Relaxed structures: Pnma PbCl2(100) on F-43m BeTe(100)

4 cells of PbCl2(100) on 10 of BeTe(100), with [02-1] along [02-1]; the film is strained by −1.4% and −1.4% in the plane and +1.7% along its normal. The learned potential PET-MAD placed the film on the substrate, for up to three pairs of terminations. DFT then relaxed up to 6 Å on each side of the interface, with the rest of the substrate held and the rest of the film rigid, and the same atoms of each slab alone.

The interface (70 Be, 80 Cl, 40 Pb and 70 Te atoms), relaxed in r2SCAN+rVV10:
260
Lattice="-3.9915 11.9745 0 -11.9745 -3.9915 0 0 0 51.84" pbc="T T F"
Te -5.982 -0.202 6.654
Te -9.977 0.2 6.656
Te -1.994 0.2 6.656
Te -9.974 3.789 6.654
Te -1.991 3.789 6.654
Te -13.968 4.192 6.656
Te -5.985 4.192 6.656
Te -13.965 7.781 6.654
Te -5.982 7.781 6.654
Te -9.977 8.183 6.656
Be -9.898 -1.996 6.899
Be -13.89 1.995 6.899
Be -5.907 1.995 6.899
Be -9.898 5.987 6.899
Be -5.907 9.978 6.899
Be -11.971 -3.981 8.118
Be -11.971 -0.008 8.121
Be -7.98 0.01 8.118
Be -3.988 -0.008 8.121
Be -11.971 4.002 8.118
Be -7.979 3.984 8.121
Be -3.988 4.002 8.118
Be -11.971 7.975 8.121
Be -7.98 7.993 8.118
Be -3.988 7.975 8.121
Te -11.96 -1.996 9.577
Te -7.998 -1.993 9.568
Te -11.989 1.998 9.568
Te -7.968 1.995 9.577
Te -4.006 1.998 9.568
Te -11.96 5.987 9.577
Te -7.998 5.99 9.568
Te -3.977 5.987 9.577
Te -7.968 9.978 9.577
Te -4.006 9.981 9.568
Be -9.979 -1.996 10.974
Be -5.987 -1.996 10.974
Be -9.979 1.996 10.974
Be -5.987 1.996 10.974
Be -1.996 1.996 10.974
Be -13.97 5.987 10.974
Be -9.979 5.987 10.974
Be -5.987 5.987 10.974
Be -1.996 5.987 10.974
Be -5.987 9.979 10.974
Te -9.979 0 12.385
Te -5.987 0 12.385
Te -1.996 0 12.385
Te -13.97 3.991 12.385
Te -9.979 3.991 12.385
Te -5.987 3.991 12.385
Te -1.996 3.991 12.385
Te -13.97 7.983 12.385
Te -9.979 7.983 12.385
Te -5.987 7.983 12.385
Be -11.975 0 13.797
Be -7.983 0 13.797
Be -3.991 0 13.797
Be 0 0 13.797
Be -11.975 3.991 13.797
Be -7.983 3.991 13.797
Be -3.991 3.991 13.797
Be -11.975 7.983 13.797
Be -7.983 7.983 13.797
Be -3.991 7.983 13.797
Te -11.975 -1.996 15.208
Te -7.983 -1.996 15.208
Te -11.975 1.996 15.208
Te -7.983 1.996 15.208
Te -3.991 1.996 15.208
Te -11.975 5.987 15.208
Te -7.983 5.987 15.208
Te -3.991 5.987 15.208
Te -7.983 9.979 15.208
Te -3.991 9.979 15.208
Be -9.979 -1.996 16.619
Be -5.987 -1.996 16.619
Be -9.979 1.996 16.619
Be -5.987 1.996 16.619
Be -1.996 1.996 16.619
Be -13.97 5.987 16.619
Be -9.979 5.987 16.619
Be -5.987 5.987 16.619
Be -1.996 5.987 16.619
Be -5.987 9.979 16.619
Te -9.979 0 18.03
Te -5.987 0 18.03
Te -1.996 0 18.03
Te -13.97 3.991 18.03
Te -9.979 3.991 18.03
Te -5.987 3.991 18.03
Te -1.996 3.991 18.03
Te -13.97 7.983 18.03
Te -9.979 7.983 18.03
Te -5.987 7.983 18.03
Be -11.973 -3.967 19.435
Be -11.968 -0.002 19.431
Be -3.992 -0.012 19.439
Be -3.992 3.898 19.422
Be -11.965 3.976 19.436
Be -11.976 8.008 19.446
Be -7.988 7.975 19.446
Be -3.994 8.017 19.417
Be -7.981 -0.004 19.451
Be -7.991 3.96 19.465
Te -11.971 -1.982 20.842
Te -11.948 1.981 20.831
Te -11.965 5.983 20.823
Te -8.001 9.964 20.842
Te -7.983 -1.986 20.871
Te -7.968 1.968 20.876
Te -4.014 1.97 20.862
Te -8.005 5.969 20.866
Te -4.002 6.027 20.862
Te -3.982 9.982 20.854
Be -1.992 2.089 22.224
Be -13.919 5.9 22.241
Be -6.014 9.922 22.234
Be -5.982 -1.962 22.324
Be -10.003 -1.888 22.273
Be -9.963 1.864 22.275
Be -13.861 1.976 22.305
Be -5.995 1.962 22.348
Be -6.062 5.913 22.339
Be -10.029 6.083 22.276
Be -3.937 7.382 23.015
Te -2.038 -0.018 23.552
Te -10.056 3.894 23.638
Te -13.897 7.97 23.61
Te -2.163 4.009 23.656
Te -9.822 7.991 23.712
Te -9.929 -0.013 23.804
Te -6.067 -0.01 23.764
Te -13.832 3.996 23.761
Te -5.838 3.961 23.767
Te -6.042 7.959 23.786
Be -7.945 4.575 24.398
Be -11.85 8.539 24.644
Be -12.092 -0.053 24.789
Be -4.002 -0.192 24.928
Pb -4.014 11.484 25.683
Cl -8.219 5.654 26.036
Cl -12.311 -1.737 26.072
Cl -7.881 10.135 26.138
Cl -7.898 -2.266 26.216
Cl -3.922 1.387 26.337
Cl -12.147 1.477 26.322
Cl -3.774 6.201 26.338
Cl -11.926 5.518 26.531
Pb -9.958 3.418 26.676
Pb -6.075 7.425 27.18
Cl -8.205 1.15 27.848
Pb -5.6 -0.28 27.89
Pb -13.791 3.705 27.903
Pb -3.611 3.823 27.927
Pb -10.508 -0.557 27.967
Cl -4.106 9.193 28.21
Pb -11.622 7.657 28.34
Cl -10.239 -3.26 28.536
Cl -6.062 4.839 28.515
Cl -11.425 2.64 29.494
Cl -1.271 2.802 29.491
Cl -9.317 6.573 29.599
Cl -7.499 10.603 29.562
Cl -4.954 1.876 29.783
Cl -3.021 5.958 29.911
Cl -7.084 -1.943 29.971
Cl -13.042 5.819 29.985
Cl -6.192 7.549 30.643
Cl -8.212 3.467 30.723
Cl -10.214 -0.409 30.781
Cl -4.272 11.497 30.826
Pb -2.836 0.767 31.453
Pb -10.744 4.773 31.532
Pb -8.766 8.817 31.52
Pb -12.879 0.862 31.561
Pb -9.86 -3.131 31.687
Pb -7.864 0.861 31.687
Pb -5.868 4.852 31.687
Pb -3.873 8.844 31.687
Cl -5.253 -0.445 32.436
Cl -13.236 3.547 32.436
Cl -3.257 3.547 32.436
Cl -11.241 7.539 32.436
Cl -11.946 -2.095 33.345
Cl -9.95 1.897 33.345
Cl -7.954 5.888 33.345
Cl -5.958 9.88 33.345
Cl -8.35 -1.385 33.695
Cl -6.354 2.606 33.695
Cl -14.337 6.598 33.695
Cl -4.358 6.598 33.695
Cl -13.055 0.957 34.606
Cl -3.076 0.957 34.606
Cl -11.059 4.948 34.606
Cl -9.063 8.94 34.606
Pb -10.443 -0.345 35.346
Pb -8.447 3.646 35.346
Pb -6.452 7.638 35.346
Pb -4.456 11.63 35.346
Pb -5.454 -0.353 35.539
Pb -13.437 3.639 35.539
Pb -3.459 3.639 35.539
Pb -11.442 7.63 35.539
Cl -10.06 -3.032 36.279
Cl -8.064 0.959 36.279
Cl -6.069 4.951 36.279
Cl -4.073 8.942 36.279
Cl -11.344 2.605 37.191
Cl -1.365 2.605 37.191
Cl -9.348 6.596 37.191
Cl -7.352 10.588 37.191
Cl -6.956 -2.092 37.541
Cl -4.96 1.899 37.541
Cl -12.943 5.891 37.541
Cl -2.964 5.891 37.541
Cl -10.243 -0.446 38.445
Cl -8.247 3.545 38.445
Cl -6.251 7.537 38.445
Cl -4.255 11.528 38.445
Pb -12.85 0.862 39.192
Pb -2.872 0.862 39.192
Pb -10.855 4.854 39.192
Pb -8.859 8.845 39.192
Pb -9.86 -3.131 39.38
Pb -7.864 0.861 39.38
Pb -5.868 4.852 39.38
Pb -3.873 8.844 39.38
Cl -5.261 -0.439 40.117
Cl -13.244 3.552 40.117
Cl -3.265 3.552 40.117
Cl -11.248 7.544 40.117
Cl -11.969 -2.075 40.958
Cl -9.973 1.916 40.958
Cl -7.977 5.908 40.958
Cl -5.981 9.899 40.958
Cl -8.387 -1.371 41.425
Cl -6.391 2.621 41.425
Cl -14.374 6.612 41.425
Cl -4.396 6.612 41.425
Cl -13.065 0.966 42.423
Cl -3.086 0.966 42.423
Cl -11.069 4.958 42.423
Cl -9.073 8.949 42.423
Pb -10.556 -0.291 42.905
Pb -8.56 3.701 42.905
Pb -6.564 7.692 42.905
Pb -4.568 11.684 42.905
Pb -5.904 -0.109 43.394
Pb -13.887 3.883 43.394
Pb -3.909 3.883 43.394
Pb -11.892 7.874 43.394
Cl -10.442 -2.838 44.236
Cl -8.446 1.153 44.236
Cl -6.45 5.145 44.236
Cl -4.454 9.136 44.236
Cl -6.966 -2.08 45.092
Cl -4.971 1.911 45.092
Cl -12.954 5.903 45.092
Cl -2.975 5.903 45.092

The strained slab of Pnma PbCl2(100) alone (80 Cl and 40 Pb atoms), relaxed in r2SCAN+rVV10:
120
Lattice="-3.9915 11.9745 0 -11.9745 -3.9915 0 0 0 33.6" pbc="T T F"
Cl -11.923 -2.091 7.209
Cl -9.925 1.9 7.208
Cl -7.93 5.891 7.208
Cl -5.934 9.882 7.208
Cl -13.373 1.114 8.061
Cl -3.394 1.115 8.062
Cl -11.378 5.107 8.062
Cl -9.381 9.097 8.061
Pb -10.859 -0.108 8.883
Pb -0.881 -0.109 8.884
Pb -8.864 3.884 8.883
Pb -6.868 7.875 8.883
Pb -5.503 -0.33 9.405
Pb -13.486 3.661 9.404
Pb -3.506 3.662 9.405
Pb -11.489 7.653 9.406
Cl -10.033 -3.059 9.856
Cl -8.037 0.934 9.857
Cl -6.042 4.923 9.857
Cl -4.045 8.916 9.857
Cl -11.332 2.577 10.859
Cl -1.353 2.576 10.86
Cl -9.335 6.568 10.86
Cl -7.34 10.559 10.86
Cl -6.928 -2.115 11.317
Cl -4.933 1.877 11.316
Cl -12.916 5.868 11.316
Cl -2.937 5.869 11.317
Cl -10.227 -0.467 12.119
Cl -8.231 3.524 12.117
Cl -6.236 7.516 12.118
Cl -4.241 11.507 12.119
Pb -12.792 0.818 12.948
Pb -2.814 0.817 12.948
Pb -10.796 4.809 12.948
Pb -8.8 8.801 12.948
Pb -9.852 -3.15 13.037
Pb -7.856 0.842 13.037
Pb -5.861 4.833 13.037
Pb -3.865 8.825 13.037
Cl -5.245 -0.464 13.786
Cl -13.228 3.528 13.786
Cl -3.25 3.528 13.786
Cl -11.233 7.519 13.786
Cl -11.938 -2.114 14.695
Cl -9.942 1.877 14.695
Cl -7.946 5.869 14.695
Cl -5.95 9.861 14.695
Cl -8.342 -1.404 15.045
Cl -6.346 2.587 15.045
Cl -14.329 6.579 15.045
Cl -4.35 6.579 15.045
Cl -13.047 0.938 15.956
Cl -3.068 0.938 15.956
Cl -11.051 4.929 15.956
Cl -9.055 8.921 15.956
Pb -10.435 -0.364 16.696
Pb -8.44 3.627 16.696
Pb -6.444 7.619 16.696
Pb -4.448 11.61 16.696
Pb -5.447 -0.372 16.889
Pb -13.43 3.619 16.889
Pb -3.451 3.619 16.889
Pb -11.434 7.611 16.889
Cl -10.052 -3.052 17.629
Cl -8.056 0.94 17.629
Cl -6.061 4.931 17.629
Cl -4.065 8.923 17.629
Cl -11.336 2.585 18.541
Cl -1.357 2.585 18.541
Cl -9.34 6.577 18.541
Cl -7.344 10.568 18.541
Cl -6.948 -2.111 18.891
Cl -4.952 1.88 18.891
Cl -12.935 5.872 18.891
Cl -2.957 5.872 18.891
Cl -10.235 -0.466 19.794
Cl -8.239 3.526 19.794
Cl -6.243 7.518 19.794
Cl -4.247 11.509 19.794
Pb -12.842 0.843 20.542
Pb -2.864 0.843 20.542
Pb -10.847 4.834 20.542
Pb -8.851 8.826 20.542
Pb -9.852 -3.15 20.729
Pb -7.856 0.842 20.729
Pb -5.861 4.833 20.729
Pb -3.865 8.825 20.729
Cl -5.253 -0.458 21.467
Cl -13.236 3.533 21.467
Cl -3.257 3.533 21.467
Cl -11.24 7.525 21.467
Cl -11.961 -2.094 22.308
Cl -9.965 1.897 22.308
Cl -7.969 5.889 22.308
Cl -5.973 9.88 22.308
Cl -8.379 -1.39 22.775
Cl -6.384 2.601 22.775
Cl -14.367 6.593 22.775
Cl -4.388 6.593 22.775
Cl -13.057 0.947 23.773
Cl -3.078 0.947 23.773
Cl -11.061 4.938 23.773
Cl -9.065 8.93 23.773
Pb -10.548 -0.31 24.255
Pb -8.552 3.681 24.255
Pb -6.556 7.673 24.255
Pb -4.56 11.664 24.255
Pb -5.897 -0.128 24.744
Pb -13.88 3.863 24.744
Pb -3.901 3.863 24.744
Pb -11.884 7.855 24.744
Cl -10.434 -2.858 25.586
Cl -8.438 1.134 25.586
Cl -6.442 5.125 25.586
Cl -4.447 9.117 25.586
Cl -6.958 -2.1 26.442
Cl -4.963 1.892 26.442
Cl -12.946 5.883 26.442
Cl -2.967 5.883 26.442

The interface (70 Be, 80 Cl, 40 Pb and 70 Te atoms), relaxed in r2SCAN+rVV10:
260
Lattice="-3.9915 11.9745 0 -11.9745 -3.9915 0 0 0 56" pbc="T T F"
Te -5.982 -0.008 7.05
Te -9.973 3.984 7.05
Te -1.99 3.984 7.05
Te -13.965 7.976 7.05
Te -5.982 7.976 7.05
Be -12.521 0.002 8.815
Be -7.43 0 8.808
Be -4.538 0.002 8.815
Be -11.422 3.992 8.808
Be -8.529 3.994 8.815
Be -3.439 3.992 8.808
Be -15.413 7.983 8.808
Be -12.521 7.985 8.815
Be -7.43 7.983 8.808
Be -4.538 7.985 8.815
Te -11.975 -1.995 10.06
Te -7.982 -1.992 10.062
Te -11.973 1.999 10.062
Te -7.983 1.996 10.06
Te -3.99 1.999 10.062
Te -11.975 5.988 10.06
Te -7.981 5.991 10.062
Te -3.992 5.988 10.06
Te -7.983 9.979 10.06
Te -3.99 9.982 10.062
Be -9.979 -1.969 11.485
Be -13.97 2.022 11.485
Be -9.979 1.972 11.486
Be -5.987 2.022 11.485
Be -1.996 1.972 11.486
Be -13.97 5.963 11.486
Be -9.979 6.014 11.485
Be -5.987 5.963 11.486
Be -9.979 9.955 11.486
Be -5.987 10.005 11.485
Te -9.979 0 12.888
Te -5.987 0 12.888
Te -1.996 0 12.888
Te -13.97 3.991 12.888
Te -9.979 3.991 12.888
Te -5.987 3.991 12.888
Te -1.996 3.991 12.888
Te -13.97 7.983 12.888
Te -9.979 7.983 12.888
Te -5.987 7.983 12.888
Be -11.975 0 14.299
Be -7.983 0 14.299
Be -3.991 0 14.299
Be 0 0 14.299
Be -11.975 3.991 14.299
Be -7.983 3.991 14.299
Be -3.991 3.991 14.299
Be -11.975 7.983 14.299
Be -7.983 7.983 14.299
Be -3.991 7.983 14.299
Te -11.975 -1.996 15.71
Te -7.983 -1.996 15.71
Te -11.975 1.996 15.71
Te -7.983 1.996 15.71
Te -3.991 1.996 15.71
Te -11.975 5.987 15.71
Te -7.983 5.987 15.71
Te -3.991 5.987 15.71
Te -7.983 9.979 15.71
Te -3.991 9.979 15.71
Be -9.979 -1.996 17.122
Be -5.987 -1.996 17.122
Be -9.979 1.996 17.122
Be -5.987 1.996 17.122
Be -1.996 1.996 17.122
Be -13.97 5.987 17.122
Be -9.979 5.987 17.122
Be -5.987 5.987 17.122
Be -1.996 5.987 17.122
Be -5.987 9.979 17.122
Te -9.979 0 18.533
Te -5.987 0 18.533
Te -1.996 0 18.533
Te -13.97 3.991 18.533
Te -9.979 3.991 18.533
Te -5.987 3.991 18.533
Te -1.996 3.991 18.533
Te -13.97 7.983 18.533
Te -9.979 7.983 18.533
Te -5.987 7.983 18.533
Be -11.975 0 19.944
Be -7.983 0 19.944
Be -3.991 0 19.944
Be 0 0 19.944
Be -11.975 3.991 19.944
Be -7.983 3.991 19.944
Be -3.991 3.991 19.944
Be -11.975 7.983 19.944
Be -7.983 7.983 19.944
Be -3.991 7.983 19.944
Te -11.974 -1.998 21.337
Te -7.982 -1.998 21.337
Te -11.981 1.995 21.349
Te -8.012 2 21.349
Te -3.987 2.004 21.34
Te -7.982 5.983 21.349
Te -7.978 9.978 21.343
Te -3.995 9.976 21.346
Te -11.959 5.985 21.364
Te -3.99 5.991 21.382
Be -9.97 -2.03 22.724
Be -5.993 -1.987 22.72
Be -6.001 2.068 22.713
Be -13.977 5.949 22.746
Be -13.94 1.994 22.791
Be -10.014 2.019 22.774
Be -1.99 1.999 22.754
Be -9.947 5.956 22.782
Be -6.016 5.981 22.781
Be -5.984 10.008 22.762
Te -5.972 0.043 24.078
Te -13.986 7.958 24.141
Te -10.054 -0.055 24.175
Te -1.978 0.024 24.16
Te -13.953 3.988 24.201
Te -9.968 3.98 24.214
Te -5.973 4.002 24.187
Te -1.974 3.975 24.205
Te -9.941 8.021 24.193
Te -6.029 8.008 24.189
Be -7.994 0.354 25.238
Be -11.983 7.526 25.322
Be -12.032 -0.636 25.515
Be -3.997 0.186 25.537
Be -4.024 7.601 25.457
Be -7.966 8.556 25.502
Be -3.965 4.019 25.623
Be -7.932 4.025 25.674
Be -11.949 4.095 25.694
Be -15.939 7.951 25.659
Cl -3.948 2.047 26.546
Cl -4.056 10.056 26.566
Cl -8.001 5.524 26.917
Te -8.042 1.86 26.984
Cl -12.01 2.53 26.976
Te -4.059 5.953 27.115
Te -11.847 6.1 27.118
Te -8.257 10.303 27.079
Te -11.843 -2.202 27.221
Pb -14.228 4.478 28.477
Pb -9.992 3.633 28.732
Pb -5.794 11.33 28.699
Pb -5.835 1.788 29.066
Cl -6.831 -0.479 30.101
Cl -10.781 1.367 30.207
Cl -15.347 6.473 30.335
Cl -6.766 9.183 30.336
Cl -11.939 4.753 30.539
Cl -3.379 0.781 30.595
Cl -2.981 6.855 30.646
Cl -7.689 3.076 30.66
Cl -9.946 -2.019 31.27
Cl -1.913 3.868 31.332
Cl -10.005 7.966 31.255
Cl -6.031 5.98 31.403
Pb -4.583 -1.376 32.154
Pb -8.72 0.63 32.155
Pb -4.647 8.575 32.215
Pb -12.646 2.573 32.269
Pb -0.584 1.702 32.438
Pb -12.608 7.67 32.405
Pb -4.566 3.757 32.507
Pb -8.61 5.753 32.486
Cl -5.923 1.097 33.077
Cl -9.914 3.087 33.18
Cl -13.901 5.06 33.243
Cl -5.921 11.051 33.175
Cl -7.575 -2.22 34.021
Cl -11.527 -0.212 34.03
Cl -3.551 5.78 34.093
Cl -7.582 7.813 34.056
Cl -2.864 2.193 34.43
Cl -6.855 4.188 34.43
Cl -10.847 6.184 34.43
Cl -14.838 8.18 34.43
Cl -4.513 -1.086 35.341
Cl -8.505 0.91 35.341
Cl -12.496 2.906 35.341
Cl -4.513 8.893 35.341
Pb -9.807 -1.701 36.081
Pb -1.824 4.286 36.081
Pb -5.815 6.282 36.081
Pb -9.807 8.277 36.081
Pb -5.823 1.293 36.273
Pb -9.814 3.289 36.273
Pb -13.806 5.284 36.273
Pb -5.823 11.272 36.273
Cl -12.494 -2.084 37.014
Cl -4.511 3.903 37.014
Cl -8.502 5.899 37.014
Cl -12.494 7.894 37.014
Cl -6.857 -0.801 37.926
Cl -10.848 1.195 37.926
Cl -2.865 7.182 37.926
Cl -6.857 9.178 37.926
Cl -3.571 0.799 38.276
Cl -7.562 2.795 38.276
Cl -11.554 4.79 38.276
Cl -15.545 6.786 38.276
Cl -9.908 -1.902 39.179
Cl -1.925 4.085 39.179
Cl -5.916 6.081 39.179
Cl -9.908 8.077 39.179
Pb -4.608 -1.29 39.927
Pb -8.599 0.706 39.927
Pb -12.591 2.702 39.927
Pb -4.608 8.689 39.927
Pb -0.618 1.707 40.114
Pb -4.609 3.703 40.114
Pb -8.601 5.698 40.114
Pb -12.592 7.694 40.114
Cl -5.915 1.092 40.863
Cl -9.906 3.088 40.863
Cl -13.898 5.083 40.863
Cl -5.915 11.071 40.863
Cl -7.565 -2.195 41.772
Cl -11.556 -0.199 41.772
Cl -3.573 5.788 41.772
Cl -7.565 7.784 41.772
Cl -2.864 2.193 42.123
Cl -6.855 4.188 42.123
Cl -10.847 6.184 42.123
Cl -14.838 8.18 42.123
Cl -4.504 -1.082 43.015
Cl -8.496 0.913 43.015
Cl -12.487 2.909 43.015
Cl -4.504 8.896 43.015
Pb -9.841 -1.747 43.757
Pb -1.858 4.24 43.757
Pb -5.85 6.236 43.757
Pb -9.841 8.232 43.757
Pb -5.82 1.285 44.029
Pb -9.812 3.281 44.029
Pb -13.803 5.276 44.029
Pb -5.82 11.264 44.029
Cl -12.478 -2.037 44.873
Cl -4.495 3.95 44.873
Cl -8.486 5.946 44.873
Cl -12.478 7.942 44.873
Cl -6.939 -0.945 45.526
Cl -10.931 1.051 45.526
Cl -2.947 7.038 45.526
Cl -6.939 9.034 45.526
Cl -3.633 0.661 46.024
Cl -7.624 2.656 46.024
Cl -11.616 4.652 46.024
Cl -3.633 10.639 46.024
Pb -4.627 -1.286 47.527
Pb -8.619 0.709 47.527
Pb -12.61 2.705 47.527
Pb -4.627 8.693 47.527
Cl -6.205 0.538 48.9
Cl -10.196 2.533 48.9
Cl -14.188 4.529 48.9
Cl -6.205 10.516 48.9

The strained slab of Pnma PbCl2(100) alone (80 Cl and 40 Pb atoms), relaxed in r2SCAN+rVV10:
120
Lattice="-3.9915 11.9745 0 -11.9745 -3.9915 0 0 0 35.84" pbc="T T F"
Cl -4.246 -0.556 7.126
Cl -8.237 1.441 7.124
Cl -12.227 3.436 7.124
Cl -4.244 9.422 7.127
Pb -5.833 1.293 8.484
Pb -9.826 3.29 8.485
Pb -13.816 5.284 8.485
Pb -5.834 11.27 8.486
Cl -6.793 -0.666 9.995
Cl -10.786 1.33 9.995
Cl -2.803 7.318 9.996
Cl -6.797 9.312 9.999
Cl -3.495 0.935 10.488
Cl -7.486 2.932 10.492
Cl -11.476 4.927 10.488
Cl -15.469 6.922 10.487
Cl -9.942 -1.958 11.129
Cl -1.959 4.026 11.127
Cl -5.95 6.027 11.129
Cl -9.942 8.02 11.13
Pb -4.618 -1.291 11.987
Pb -8.606 0.709 11.983
Pb -12.599 2.701 11.986
Pb -4.615 8.689 11.987
Pb -0.614 1.754 12.254
Pb -4.605 3.75 12.255
Pb -8.598 5.748 12.256
Pb -12.59 7.743 12.254
Cl -5.922 1.079 12.997
Cl -9.914 3.075 12.997
Cl -13.905 5.071 12.998
Cl -5.925 11.058 12.998
Cl -7.558 -2.192 13.872
Cl -11.549 -0.196 13.871
Cl -3.567 5.795 13.87
Cl -7.556 7.789 13.871
Cl -2.861 2.203 14.246
Cl -6.852 4.198 14.246
Cl -10.844 6.194 14.246
Cl -14.835 8.19 14.246
Cl -4.51 -1.076 15.157
Cl -8.502 0.92 15.157
Cl -12.493 2.916 15.157
Cl -4.51 8.903 15.157
Pb -9.804 -1.691 15.897
Pb -1.821 4.296 15.897
Pb -5.812 6.292 15.897
Pb -9.804 8.288 15.897
Pb -5.82 1.303 16.09
Pb -9.812 3.299 16.09
Pb -13.803 5.295 16.09
Pb -5.82 11.282 16.09
Cl -12.491 -2.074 16.83
Cl -4.508 3.913 16.83
Cl -8.5 5.909 16.83
Cl -12.491 7.904 16.83
Cl -6.854 -0.79 17.742
Cl -10.846 1.205 17.742
Cl -2.862 7.193 17.742
Cl -6.854 9.188 17.742
Cl -3.568 0.809 18.093
Cl -7.559 2.805 18.093
Cl -11.551 4.8 18.093
Cl -15.542 6.796 18.093
Cl -9.905 -1.892 18.996
Cl -1.922 4.096 18.996
Cl -5.913 6.091 18.996
Cl -9.905 8.087 18.996
Pb -4.605 -1.28 19.743
Pb -8.597 0.716 19.743
Pb -12.588 2.712 19.743
Pb -4.605 8.699 19.743
Pb -0.615 1.717 19.93
Pb -4.606 3.713 19.93
Pb -8.598 5.709 19.93
Pb -12.589 7.704 19.93
Cl -5.912 1.102 20.679
Cl -9.903 3.098 20.679
Cl -13.895 5.093 20.679
Cl -5.912 11.081 20.679
Cl -7.562 -2.184 21.588
Cl -11.553 -0.189 21.588
Cl -3.571 5.799 21.588
Cl -7.562 7.794 21.588
Cl -2.861 2.203 21.939
Cl -6.852 4.198 21.939
Cl -10.844 6.194 21.939
Cl -14.835 8.19 21.939
Cl -4.502 -1.072 22.832
Cl -8.493 0.924 22.832
Cl -12.485 2.919 22.832
Cl -4.502 8.907 22.832
Pb -9.838 -1.737 23.573
Pb -1.855 4.251 23.573
Pb -5.847 6.246 23.573
Pb -9.838 8.242 23.573
Pb -5.817 1.295 23.846
Pb -9.809 3.291 23.846
Pb -13.8 5.287 23.846
Pb -5.817 11.274 23.846
Cl -12.475 -2.027 24.689
Cl -4.492 3.961 24.689
Cl -8.483 5.956 24.689
Cl -12.475 7.952 24.689
Cl -6.936 -0.935 25.343
Cl -10.928 1.061 25.343
Cl -2.945 7.048 25.343
Cl -6.936 9.044 25.343
Cl -3.63 0.671 25.84
Cl -7.622 2.667 25.84
Cl -11.613 4.662 25.84
Cl -3.63 10.65 25.84
Pb -4.625 -1.276 27.344
Pb -8.616 0.72 27.344
Pb -12.607 2.715 27.344
Pb -4.625 8.703 27.344
Cl -6.202 0.548 28.716
Cl -10.193 2.544 28.716
Cl -14.185 4.539 28.716
Cl -6.202 10.527 28.716
